Relaxed structures from a DFT study of these cases:
- bis(cyclopentadienyl)dimethylhafnium adsorbed on a full inhibitor layer of (dimethylamino)trimethylsilane (bound by SiMe3(NMe2) → SiC5H14N* + ½ H2; 2.0 per nm²) on bare W(110)
- the reaction [C5H14NSi]* + HfCp2Me2 → Me* + [C5H14NSi]Hf(C5H5)2Me* (HfCp2Me2 = bis(cyclopentadienyl)dimethylhafnium) at a full inhibitor layer of (dimethylamino)trimethylsilane (bound by SiMe3(NMe2) → SiC5H14N* + ½ H2; 2.0 per nm²) on bare W(110)
- the reaction HfCp2Me2 → Hf(C5H5)2Me* + Me* (HfCp2Me2 = bis(cyclopentadienyl)dimethylhafnium) at a full inhibitor layer of (dimethylamino)trimethylsilane (bound by SiMe3(NMe2) → SiC5H14N* + ½ H2; 2.0 per nm²) on bare W(110)
- bis(cyclopentadienyl)dimethylhafnium adsorbed on a full inhibitor layer of (dimethylamino)trimethylsilane (bound by SiMe3(NMe2) → SiC5H14N* + ½ H2; 2.0 per nm²), less one molecule per cell, on bare W(110)
- the reaction HfCp2Me2 → Hf(C5H5)2Me* + Me* (HfCp2Me2 = bis(cyclopentadienyl)dimethylhafnium) at a full inhibitor layer of (dimethylamino)trimethylsilane (bound by SiMe3(NMe2) → SiC5H14N* + ½ H2; 2.0 per nm²), less one molecule per cell, on bare W(110)

They can include metastable forms and reference structures, such as a clean host or a free molecule. Learned potentials proposed many of the starting structures, and made any amorphous part.

A slab (C27H58HfN3Si3W84), relaxed in r2SCAN+rVV10 with the first 42 atoms held:
176
Lattice="12.9382 0 0 -5.9863 11.47 0 0 0 30" pbc="T T F"
W 3.862 0.273 6
W 11.586 0.819 6
W 6.373 1.365 6
W 1.159 1.912 6
W 8.883 2.458 6
W 3.669 3.004 6
W -1.545 3.55 6
W 6.179 4.096 6
W 0.965 4.643 6
W 8.69 5.189 6
W 3.476 5.735 6
W -1.738 6.281 6
W 5.986 6.827 6
W 0.772 7.374 6
W 8.497 7.92 6
W 3.283 8.466 6
W -1.931 9.012 6
W 5.793 9.558 6
W 0.579 10.104 6
W -4.635 10.651 6
W 3.09 11.197 6
W 0 0 8.235
W 7.724 0.546 8.235
W 2.51 1.092 8.235
W 10.235 1.639 8.235
W 5.021 2.185 8.235
W -0.193 2.731 8.235
W 7.531 3.277 8.235
W 2.317 3.823 8.235
W 10.042 4.37 8.235
W 4.828 4.916 8.235
W -0.386 5.462 8.235
W 7.338 6.008 8.235
W 2.124 6.554 8.235
W -3.09 7.101 8.235
W 4.635 7.647 8.235
W -0.579 8.193 8.235
W 7.145 8.739 8.235
W 1.931 9.285 8.235
W -3.283 9.832 8.235
W 4.441 10.378 8.235
W -0.772 10.924 8.235
W -4.619 10.648 10.44
W 3.87 0.27 10.47
W 11.583 0.821 10.475
W 6.374 1.37 10.469
W 1.172 1.904 10.483
W 8.878 2.473 10.451
W 3.67 3 10.479
W -1.537 3.55 10.483
W 6.174 4.115 10.476
W 0.96 4.627 10.487
W 8.683 5.187 10.486
W 3.462 5.717 10.477
W -1.745 6.274 10.468
W 5.978 6.834 10.47
W 0.778 7.376 10.484
W 8.487 7.907 10.476
W 3.29 8.479 10.487
W -1.927 9.012 10.459
W 5.808 9.571 10.465
W 0.581 10.103 10.477
W 3.079 11.19 10.483
W 7.714 0.516 12.632
W 2.5 1.077 12.629
W 10.212 1.629 12.616
W 5.066 2.177 12.62
W 7.547 3.236 12.641
W 4.836 4.895 12.612
W 2.123 6.512 12.616
W -3.086 7.101 12.613
W 4.625 7.646 12.6
W -0.606 8.175 12.608
W 7.129 8.758 12.602
W -3.291 9.825 12.6
W -0.769 10.913 12.616
W 12.925 0.017 12.653
W -0.227 2.783 12.692
W 9.974 4.384 12.701
W -0.389 5.474 12.659
W 7.336 6.059 12.738
W 2.336 3.802 12.758
W 1.914 9.268 12.809
W 4.398 10.365 12.768
C 11.296 0.394 14.117
H 12.42 0.241 14.469
C -0.62 4.068 14.539
C 8.916 3.693 14.596
H 7.855 3.269 14.678
H -0.443 5.193 14.665
H 2.001 1.212 14.874
H 3.7 1.811 15.035
H -1.623 3.924 14.961
H 10.961 0.768 15.087
H 9.469 2.878 15.092
N 7.366 6.154 15.148
H 3.156 7.332 15.147
N 1.861 8.996 15.065
Si 3.309 10.17 15.079
N 2.226 3.314 15.194
H 5.26 6.123 15.179
H 1.422 6.951 15.228
H 6.657 8.142 15.193
H -2.375 6.855 15.304
H 8.419 7.996 15.321
H 7.821 0.783 15.392
C 2.674 1.923 15.396
H 4.184 3.965 15.439
H 6.031 4.551 15.444
H 0.321 10.398 15.43
H -0.165 8.695 15.537
C 7.475 7.552 15.629
C 2.197 7.659 15.558
C 6.097 5.614 15.674
Si 8.74 5.139 15.762
H 2.971 5.206 15.799
C 0.638 9.411 15.762
Si 0.55 3.514 15.867
C 3.217 4.152 15.903
C 8.577 0.223 15.957
H -2.064 10.065 16.043
H 0.081 1.036 16.142
C -2.751 6.248 16.134
H 9.364 0.928 16.234
H 4.792 8.474 16.268
H 5.063 0.729 16.366
H 2.666 1.637 16.456
H -1.916 5.643 16.494
C 4.428 9.483 16.455
H 5.305 10.131 16.546
C -0.052 1.954 16.711
H 2.256 7.641 16.656
H 7.384 7.601 16.725
H 6.016 5.759 16.76
H 11.815 2.073 16.909
H -3.04 6.918 16.947
H 0.801 9.429 16.851
H 2.12 11.37 16.89
H 3.28 3.887 16.967
H 0.764 5.787 16.964
C -2.475 9.87 17.024
H -4.277 11.166 17.051
C 0.593 4.757 17.277
C 5.287 0.953 17.411
H 7.44 3.744 17.417
H 3.905 9.487 17.419
H 6.369 1.063 17.493
C 8.279 4.443 17.453
C -3.649 10.444 17.55
H 4.867 1.953 17.616
H 0.439 1.836 17.68
H 9.145 3.891 17.834
H -0.381 4.719 17.774
H -1.069 8.374 17.895
H 1.342 4.494 18.03
C -1.951 8.988 18.001
H 8.051 5.227 18.181
H 2.154 1.584 18.807
C -3.872 9.908 18.839
Hf -1.701 11.224 19.026
C -2.831 8.996 19.114
H 1.46 10.903 19.125
H -4.686 10.165 19.499
C 2.828 1.357 19.639
H 3.356 2.282 19.895
C 0.675 11.015 19.858
H -2.715 8.416 20.017
H 6.51 1.754 20.077
H 0.071 8.915 20.263
C 6.171 0.771 20.366
H 2.195 1.102 20.495
C -0.061 9.97 20.45
C 5.138 0.483 21.281
C -1.018 10.549 21.322
H 4.556 1.205 21.831
H -1.737 10.015 21.924

A slab (C27H58HfN3Si3W84), relaxed in r2SCAN+rVV10 with the first 42 atoms held:
176
Lattice="12.9382 0 0 -5.9863 11.47 0 0 0 30" pbc="T T F"
W 3.862 0.273 6
W 11.586 0.819 6
W 6.373 1.365 6
W 1.159 1.912 6
W 8.883 2.458 6
W 3.669 3.004 6
W -1.545 3.55 6
W 6.179 4.096 6
W 0.965 4.643 6
W 8.69 5.189 6
W 3.476 5.735 6
W -1.738 6.281 6
W 5.986 6.827 6
W 0.772 7.374 6
W 8.497 7.92 6
W 3.283 8.466 6
W -1.931 9.012 6
W 5.793 9.558 6
W 0.579 10.104 6
W -4.635 10.651 6
W 3.09 11.197 6
W 0 0 8.235
W 7.724 0.546 8.235
W 2.51 1.092 8.235
W 10.235 1.639 8.235
W 5.021 2.185 8.235
W -0.193 2.731 8.235
W 7.531 3.277 8.235
W 2.317 3.823 8.235
W 10.042 4.37 8.235
W 4.828 4.916 8.235
W -0.386 5.462 8.235
W 7.338 6.008 8.235
W 2.124 6.554 8.235
W -3.09 7.101 8.235
W 4.635 7.647 8.235
W -0.579 8.193 8.235
W 7.145 8.739 8.235
W 1.931 9.285 8.235
W -3.283 9.832 8.235
W 4.441 10.378 8.235
W -0.772 10.924 8.235
W 5.805 9.547 10.443
W 3.865 0.268 10.478
W 11.584 0.822 10.465
W 6.366 1.375 10.466
W 1.168 1.918 10.476
W 8.881 2.458 10.483
W 3.671 2.983 10.464
W -1.54 3.556 10.468
W 6.184 4.115 10.471
W 0.956 4.644 10.469
W 8.685 5.182 10.49
W 3.476 5.728 10.459
W -1.744 6.268 10.481
W 5.985 6.831 10.469
W 0.773 7.385 10.484
W 8.491 7.907 10.477
W 3.281 8.471 10.477
W -1.932 9.017 10.47
W 0.582 10.109 10.492
W -4.622 10.67 10.478
W 3.07 11.184 10.471
W 0.024 0.03 12.606
W 10.266 1.649 12.605
W 5.054 2.173 12.602
W 2.304 3.869 12.607
W 4.792 4.926 12.603
W 2.136 6.594 12.617
W -3.1 7.08 12.621
W 4.602 7.671 12.604
W -0.586 8.179 12.629
W 7.135 8.77 12.605
W -3.273 9.824 12.621
W 4.44 10.356 12.613
W -0.751 10.917 12.632
W 7.758 0.504 12.672
W -0.196 2.709 12.66
W 7.545 3.255 12.655
W 9.982 4.374 12.732
W -0.397 5.453 12.664
W 7.311 6.063 12.745
W 2.496 1.099 12.781
W 1.891 9.234 12.82
C 9.413 0.274 14.293
C 0.715 3.752 14.42
H 1.793 4.178 14.526
H 4.241 10.913 14.489
C 8.896 3.728 14.63
H 9.973 1.133 14.749
H 7.854 3.247 14.68
H 0.171 4.599 14.904
N 2.427 1.406 15.161
H 4.526 1.631 15.182
H 9.479 2.968 15.168
H 5.1 5.944 15.17
N 7.208 6.093 15.154
N 1.97 9.329 15.217
H -2.65 7.077 15.26
H 6.335 8.011 15.311
H 12.282 0.418 15.374
H 3.64 3.148 15.351
H 5.943 4.397 15.371
H 2.725 7.371 15.437
H 8.105 8.01 15.359
H 3.966 8.63 15.416
H -0.141 9.535 15.395
H 0.471 7.889 15.542
H -4.414 10.953 15.479
C 3.648 2.099 15.645
C 5.963 5.454 15.644
H -2.652 11.018 15.581
H 5.93 0.231 15.729
Si 0.945 2.357 15.667
Si 8.655 5.179 15.749
C 7.214 7.475 15.69
Si 2.363 11.053 15.676
C 2.412 0.08 15.835
C 2.967 8.382 15.78
C 0.667 8.933 15.809
C -2.835 6.316 16.027
C -0.457 1.206 16.104
H 6.988 1.583 16.077
H -1.932 5.696 16.062
H 11.571 1.808 16.191
C 6.84 0.514 16.254
H 3.741 2.015 16.736
H 5.869 5.555 16.733
H 7.173 7.472 16.79
H 2.359 0.194 16.926
H 2.955 8.408 16.877
H 0.688 9.03 16.905
H -2.947 6.816 16.992
H 4.461 10.582 16.993
H -0.265 0.75 17.081
H -2.1 8.87 17.123
H 2.102 3.977 17.22
C 3.478 11.015 17.19
H 6.715 0.356 17.33
C 1.346 3.194 17.307
H -0.469 6.858 17.4
H 9.622 0.581 17.513
H 7.473 3.772 17.482
C 8.267 4.522 17.478
H 0.434 3.667 17.687
H 9.169 4.038 17.869
H 3.029 10.487 18.035
H 1.678 2.48 18.068
C -2.352 9.233 18.108
H 7.988 5.308 18.187
H -1.144 11.092 18.27
C -0.317 6.679 18.453
C -1.863 10.415 18.706
H 1.737 7.458 18.81
H -3.824 7.725 18.855
C -3.265 8.635 19.017
H -2.236 5.723 19.073
H 1.138 10.081 19.089
C 0.848 6.98 19.192
C -1.252 6.08 19.337
C -2.457 10.543 19.98
Hf -1.005 8.459 20.058
C 0.751 9.856 20.089
C -3.329 9.449 20.169
C 0.634 6.579 20.528
H 0.472 10.816 20.537
C -0.657 6.014 20.617
H 1.586 9.445 20.667
H -2.253 11.322 20.699
H -3.916 9.254 21.053
H 1.323 6.713 21.348
H -1.119 5.629 21.512
C -1.391 8.45 22.265
H -2.238 7.827 22.573
H -1.599 9.463 22.625
H -0.515 8.076 22.804

A slab (C27H58HfN3Si3W84), relaxed in r2SCAN+rVV10 with the first 42 atoms held:
176
Lattice="12.9382 0 0 -5.9863 11.47 0 0 0 30" pbc="T T F"
W 3.862 0.273 6
W 11.586 0.819 6
W 6.373 1.365 6
W 1.159 1.912 6
W 8.883 2.458 6
W 3.669 3.004 6
W -1.545 3.55 6
W 6.179 4.096 6
W 0.965 4.643 6
W 8.69 5.189 6
W 3.476 5.735 6
W -1.738 6.281 6
W 5.986 6.827 6
W 0.772 7.374 6
W 8.497 7.92 6
W 3.283 8.466 6
W -1.931 9.012 6
W 5.793 9.558 6
W 0.579 10.104 6
W -4.635 10.651 6
W 3.09 11.197 6
W 0 0 8.235
W 7.724 0.546 8.235
W 2.51 1.092 8.235
W 10.235 1.639 8.235
W 5.021 2.185 8.235
W -0.193 2.731 8.235
W 7.531 3.277 8.235
W 2.317 3.823 8.235
W 10.042 4.37 8.235
W 4.828 4.916 8.235
W -0.386 5.462 8.235
W 7.338 6.008 8.235
W 2.124 6.554 8.235
W -3.09 7.101 8.235
W 4.635 7.647 8.235
W -0.579 8.193 8.235
W 7.145 8.739 8.235
W 1.931 9.285 8.235
W -3.283 9.832 8.235
W 4.441 10.378 8.235
W -0.772 10.924 8.235
W 5.806 9.547 10.443
W 3.868 0.269 10.474
W 11.586 0.824 10.469
W 6.369 1.379 10.467
W 1.167 1.918 10.478
W 8.882 2.459 10.49
W 3.668 2.986 10.472
W -1.54 3.55 10.464
W 6.183 4.112 10.474
W 0.956 4.64 10.473
W 8.685 5.183 10.489
W 3.472 5.726 10.463
W -1.745 6.264 10.483
W 5.981 6.829 10.468
W 0.776 7.386 10.478
W 8.489 7.905 10.476
W 3.283 8.472 10.475
W -1.934 9.014 10.464
W 0.584 10.111 10.486
W -4.623 10.669 10.476
W 3.073 11.187 10.473
W 0.028 0.028 12.608
W 10.276 1.652 12.613
W 5.064 2.172 12.607
W 2.292 3.867 12.634
W 4.784 4.92 12.609
W -0.408 5.474 12.637
W 2.119 6.58 12.618
W -3.115 7.087 12.632
W 4.594 7.671 12.599
W -0.594 8.185 12.617
W 7.132 8.77 12.603
W -3.274 9.818 12.611
W 4.437 10.353 12.615
W -0.743 10.917 12.615
W 7.767 0.514 12.679
W -0.182 2.712 12.682
W 7.554 3.259 12.668
W 9.989 4.38 12.728
W 7.294 6.058 12.731
W 2.517 1.08 12.758
W 1.884 9.24 12.803
C 9.428 0.259 14.303
C 0.786 3.566 14.537
H 4.297 10.922 14.469
H 1.835 4.038 14.619
H 7.902 3.308 14.725
C 8.929 3.81 14.658
H 9.97 1.13 14.763
H 0.212 4.366 15.043
N 2.545 1.245 15.147
H 4.627 1.567 15.106
H 5.053 5.753 15.134
N 7.139 6.094 15.129
H -2.842 7.343 15.077
H 9.539 3.077 15.202
N 1.839 9.328 15.189
H 12.418 0.157 15.274
H 6.072 7.907 15.316
H 7.831 8.099 15.256
H 0.077 8.171 15.334
H -0.202 9.921 15.329
H 3.679 3.036 15.361
H 6.032 4.295 15.393
H 2.243 7.267 15.401
H -4.21 10.754 15.424
H 3.677 8.304 15.48
H -2.448 10.88 15.458
C 3.744 1.979 15.616
C 5.955 5.357 15.628
C 7.023 7.476 15.648
H 6.251 0.689 15.718
Si 1.044 2.121 15.697
Si 8.665 5.312 15.713
C 0.457 9.135 15.697
Si 2.453 10.974 15.704
C 2.634 8.218 15.782
C -3.377 11.368 15.769
C -2.955 6.62 15.9
C -0.329 0.908 16.048
H -1.978 6.147 16.027
H 11.687 1.484 16.17
C 7.083 0.568 16.407
H 7.503 1.562 16.592
H 3.882 1.861 16.699
H 5.84 5.489 16.712
H 7.051 7.49 16.748
H -3.176 7.204 16.8
H 0.449 9.123 16.796
H 4.56 10.165 16.806
H 2.554 8.22 16.876
H -3.393 11.441 16.867
H -0.132 0.39 16.993
C 3.666 10.714 17.114
H -0.182 6.909 17.314
H 6.721 0.17 17.36
C 1.419 2.819 17.41
H 2.156 3.624 17.398
H 9.98 0.227 17.464
C 8.369 4.736 17.491
H 7.662 3.907 17.556
H 0.488 3.239 17.802
H 9.321 4.387 17.906
H -1.736 8.749 17.865
H -0.7 5.395 18.031
H 1.015 5.779 17.957
H 3.219 10.196 17.965
H 1.754 2.05 18.113
H 8.007 5.539 18.142
C 0.025 6.213 18.131
C -1.831 8.608 18.932
H 1.358 9.315 18.855
H -2.999 6.715 19.071
H 2.543 8.194 19.537
C -2.499 7.533 19.567
C 1.595 8.706 19.733
H -0.707 10.333 19.772
C -1.286 9.437 19.933
H 0.449 4.09 20.045
Hf -0.056 7.237 20.118
H 2.659 5.574 20.245
H 1.775 9.406 20.558
C 0.613 4.88 20.76
C 1.784 5.657 20.873
C -2.371 7.705 20.962
C -1.605 8.873 21.192
C -0.315 5.347 21.717
H -2.774 7.052 21.72
H -1.307 4.953 21.882
C 1.594 6.594 21.913
H 2.305 7.341 22.229
H -1.329 9.274 22.155
C 0.295 6.408 22.435
H -0.153 6.969 23.242

A slab (C27H58HfN3Si3W84), relaxed in r2SCAN+rVV10 with the first 42 atoms held:
176
Lattice="12.9382 0 0 -5.9863 11.47 0 0 0 30" pbc="T T F"
W 3.862 0.273 6
W 11.586 0.819 6
W 6.373 1.365 6
W 1.159 1.912 6
W 8.883 2.458 6
W 3.669 3.004 6
W -1.545 3.55 6
W 6.179 4.096 6
W 0.965 4.643 6
W 8.69 5.189 6
W 3.476 5.735 6
W -1.738 6.281 6
W 5.986 6.827 6
W 0.772 7.374 6
W 8.497 7.92 6
W 3.283 8.466 6
W -1.931 9.012 6
W 5.793 9.558 6
W 0.579 10.104 6
W -4.635 10.651 6
W 3.09 11.197 6
W 0 0 8.235
W 7.724 0.546 8.235
W 2.51 1.092 8.235
W 10.235 1.639 8.235
W 5.021 2.185 8.235
W -0.193 2.731 8.235
W 7.531 3.277 8.235
W 2.317 3.823 8.235
W 10.042 4.37 8.235
W 4.828 4.916 8.235
W -0.386 5.462 8.235
W 7.338 6.008 8.235
W 2.124 6.554 8.235
W -3.09 7.101 8.235
W 4.635 7.647 8.235
W -0.579 8.193 8.235
W 7.145 8.739 8.235
W 1.931 9.285 8.235
W -3.283 9.832 8.235
W 4.441 10.378 8.235
W -0.772 10.924 8.235
W 5.806 9.546 10.443
W 3.866 0.268 10.479
W 11.584 0.822 10.465
W 6.366 1.375 10.466
W 1.169 1.918 10.476
W 8.881 2.457 10.483
W 3.671 2.983 10.464
W -1.54 3.556 10.468
W 6.184 4.115 10.47
W 0.956 4.644 10.469
W 8.685 5.182 10.489
W 3.476 5.728 10.458
W -1.745 6.268 10.481
W 5.985 6.831 10.469
W 0.772 7.385 10.484
W 8.491 7.907 10.478
W 3.282 8.471 10.477
W -1.932 9.017 10.47
W 0.582 10.109 10.491
W -4.621 10.67 10.479
W 3.07 11.184 10.471
W 0.026 0.03 12.607
W 10.268 1.649 12.606
W 5.054 2.173 12.601
W 2.306 3.871 12.607
W 4.794 4.926 12.602
W 2.136 6.594 12.616
W -3.101 7.079 12.621
W 4.604 7.671 12.604
W -0.587 8.178 12.628
W 7.136 8.769 12.605
W -3.273 9.825 12.621
W 4.441 10.354 12.613
W -0.751 10.919 12.631
W 7.759 0.504 12.672
W -0.196 2.708 12.659
W 7.546 3.255 12.655
W 9.983 4.373 12.73
W -0.396 5.451 12.666
W 7.31 6.06 12.743
W 2.496 1.101 12.782
W 1.888 9.235 12.817
C 9.419 0.269 14.292
C 0.711 3.756 14.417
H 1.791 4.174 14.525
H 4.248 10.904 14.484
C 8.898 3.726 14.63
H 9.983 1.126 14.749
H 7.857 3.243 14.681
H 0.174 4.607 14.902
N 2.427 1.42 15.168
H 4.524 1.668 15.183
H 9.483 2.967 15.167
H 5.093 5.9 15.156
N 7.199 6.082 15.151
N 1.949 9.334 15.214
H -2.682 7.105 15.255
H 6.296 7.983 15.328
H 12.281 0.416 15.375
H 3.623 3.174 15.358
H 5.958 4.367 15.371
H 2.651 7.356 15.437
H 8.065 8.013 15.353
H 3.925 8.582 15.419
H -0.153 9.611 15.403
H 0.399 7.94 15.515
H -4.392 10.959 15.492
C 5.961 5.426 15.637
H -2.632 11.043 15.591
H 5.976 0.329 15.699
C 3.643 2.125 15.65
Si 0.939 2.362 15.668
Si 8.655 5.181 15.744
C 7.188 7.461 15.694
Si 2.378 11.047 15.679
C 2.427 0.096 15.845
C 2.919 8.36 15.779
C 0.634 8.971 15.801
H -1.93 5.724 16.025
C -2.842 6.33 16.013
C -0.452 1.199 16.11
H 7.085 1.605 16.161
H 11.575 1.797 16.216
C 6.879 0.536 16.268
H 3.739 2.04 16.74
H 5.859 5.534 16.725
H 7.16 7.452 16.794
H 2.374 0.212 16.936
H 2.904 8.386 16.876
H 0.662 9.046 16.899
H -2.947 6.815 16.986
H 4.479 10.523 16.965
H -0.245 0.735 17.08
H -2.066 8.868 17.117
H 2.069 4.013 17.208
C 3.509 10.977 17.179
H 6.711 0.325 17.329
C 1.325 3.218 17.301
H -0.441 6.829 17.368
H 9.681 0.536 17.505
H 7.491 3.775 17.493
C 8.277 4.533 17.479
H 0.405 3.683 17.672
H 9.185 4.063 17.871
H 3.06 10.453 18.026
H 1.664 2.521 18.073
C -2.316 9.213 18.11
H 7.992 5.323 18.182
H -1.098 11.062 18.308
C -0.294 6.636 18.419
C -1.818 10.379 18.732
H 1.766 7.391 18.787
H -3.795 7.699 18.829
H -2.22 5.685 19.026
C -3.229 8.601 19.008
H 1.188 10.02 19.103
C 0.874 6.916 19.163
C -1.233 6.031 19.295
Hf -0.967 8.398 20.049
C -2.411 10.485 20.009
C 0.798 9.783 20.099
C -3.288 9.392 20.177
C 0.656 6.499 20.493
C -0.641 5.945 20.574
H 0.527 10.738 20.562
H 1.628 9.354 20.67
H -2.2 11.246 20.744
H -3.875 9.181 21.058
H 1.345 6.616 21.315
H -1.106 5.554 21.465
C -1.342 8.368 22.258
H -2.188 7.742 22.564
H -1.548 9.378 22.629
H -0.463 7.989 22.79

A slab (C27H58HfN3Si3W84), relaxed in r2SCAN+rVV10 with the first 42 atoms held:
176
Lattice="12.9382 0 0 -5.9863 11.47 0 0 0 30" pbc="T T F"
W 3.862 0.273 6
W 11.586 0.819 6
W 6.373 1.365 6
W 1.159 1.912 6
W 8.883 2.458 6
W 3.669 3.004 6
W -1.545 3.55 6
W 6.179 4.096 6
W 0.965 4.643 6
W 8.69 5.189 6
W 3.476 5.735 6
W -1.738 6.281 6
W 5.986 6.827 6
W 0.772 7.374 6
W 8.497 7.92 6
W 3.283 8.466 6
W -1.931 9.012 6
W 5.793 9.558 6
W 0.579 10.104 6
W -4.635 10.651 6
W 3.09 11.197 6
W 0 0 8.235
W 7.724 0.546 8.235
W 2.51 1.092 8.235
W 10.235 1.639 8.235
W 5.021 2.185 8.235
W -0.193 2.731 8.235
W 7.531 3.277 8.235
W 2.317 3.823 8.235
W 10.042 4.37 8.235
W 4.828 4.916 8.235
W -0.386 5.462 8.235
W 7.338 6.008 8.235
W 2.124 6.554 8.235
W -3.09 7.101 8.235
W 4.635 7.647 8.235
W -0.579 8.193 8.235
W 7.145 8.739 8.235
W 1.931 9.285 8.235
W -3.283 9.832 8.235
W 4.441 10.378 8.235
W -0.772 10.924 8.235
W 3.864 0.27 10.474
W 11.589 0.816 10.472
W 6.366 1.375 10.458
W 1.165 1.9 10.49
W 8.878 2.467 10.475
W 3.663 2.985 10.468
W -1.538 3.565 10.452
W 6.184 4.116 10.475
W 0.957 4.632 10.479
W 8.684 5.188 10.485
W 3.469 5.725 10.473
W -1.75 6.267 10.469
W 5.98 6.832 10.47
W 0.775 7.375 10.492
W 8.486 7.906 10.477
W 3.278 8.466 10.484
W -1.929 9.01 10.462
W 5.813 9.56 10.458
W 0.583 10.104 10.484
W -4.619 10.657 10.474
W 3.072 11.183 10.462
W 10.215 1.654 12.546
W 5.065 2.176 12.596
W 4.813 4.914 12.604
W -3.092 7.084 12.616
W 4.599 7.66 12.606
W -0.585 8.196 12.612
W 7.126 8.772 12.612
W -3.294 9.814 12.594
W 4.419 10.357 12.618
W -0.739 10.911 12.608
W -0.004 0.025 12.717
W 7.748 0.509 12.656
W -0.213 2.68 12.657
W 7.56 3.265 12.66
W 2.292 3.798 12.656
W 10.014 4.378 12.725
W -0.398 5.402 12.663
W 7.31 6.048 12.741
W 2.125 6.549 12.655
W 2.557 1.095 12.761
W 1.881 9.216 12.822
C 9.393 0.319 14.274
C 1.339 5.284 14.372
H 4.24 10.978 14.482
C -0.246 1.311 14.616
H 9.909 1.208 14.711
H -0.218 2.451 14.694
H 7.97 3.275 14.716
C 8.998 3.775 14.653
H 1.762 4.286 14.694
H 0.254 5.208 14.697
H 11.732 1.071 15.093
H 1.786 6.017 15.064
N 7.192 6.013 15.123
H -2.846 7.336 15.103
H -1.629 11.037 15.128
N 2.687 0.849 15.212
H 9.607 3.041 15.197
H 5.111 5.658 15.151
H -3.185 10.192 15.204
H 4.475 1.976 15.264
H 6.098 4.194 15.335
H 6.102 7.804 15.349
H 7.86 8.009 15.297
N 2.017 9.41 15.253
H 6.054 0.656 15.429
H 2.982 7.54 15.478
H 4.069 8.918 15.504
H -0.088 9.528 15.474
H 3.03 2.905 15.618
C 6.024 5.246 15.615
H 0.582 7.902 15.615
C -2.624 11.057 15.578
Si 8.727 5.259 15.729
C 7.056 7.376 15.676
Si 2.343 11.149 15.675
C 3.51 1.943 15.78
C 3.091 8.565 15.836
H 7.214 9.965 15.787
Si 1 0.841 15.883
C -2.909 6.589 15.909
C 0.748 8.953 15.87
H -1.922 6.124 15.967
C 6.815 0.616 16.202
H 7.123 1.647 16.405
C -5.455 10.649 16.592
H 5.929 5.335 16.702
H -2.517 10.962 16.67
H -3.09 7.133 16.844
H 7.084 7.367 16.776
H 3.691 1.789 16.854
H 3.314 5.08 16.909
H 3.033 8.579 16.931
H 0.793 9.046 16.965
H 6.404 0.199 17.127
H 1.207 3.064 17.062
H 4.407 10.741 17.067
H -4.691 10.184 17.218
H 6.597 10.802 17.215
C 3.439 11.227 17.202
C 0.925 2.043 17.326
H -0.188 5.079 17.298
H 9.61 0.815 17.419
C 8.445 4.677 17.5
H 7.764 3.826 17.569
H -0.112 2.066 17.676
H 9.41 4.364 17.913
H 4.545 7.24 17.936
C 3.492 5.274 17.957
H -0.794 7.59 18.006
H 2.959 10.796 18.084
H 1.547 1.718 18.165
H 8.064 5.467 18.153
C -0.215 5.464 18.307
C 4.184 6.391 18.497
C -0.555 6.785 18.685
H 2.675 3.461 18.964
C 3.179 4.41 19.044
Hf 1.828 6.411 19.355
H 0.321 3.689 19.539
C 0.048 4.731 19.493
H 3.066 9.041 19.505
H 1.308 9.277 19.451
C 2.104 8.596 19.767
C 4.264 6.239 19.892
C -0.484 6.879 20.089
C 3.622 5.022 20.251
C -0.083 5.612 20.605
H 4.69 6.955 20.579
H -0.655 7.773 20.669
H 2.066 8.589 20.874
H 3.567 4.597 21.241
H -0.01 5.339 21.647
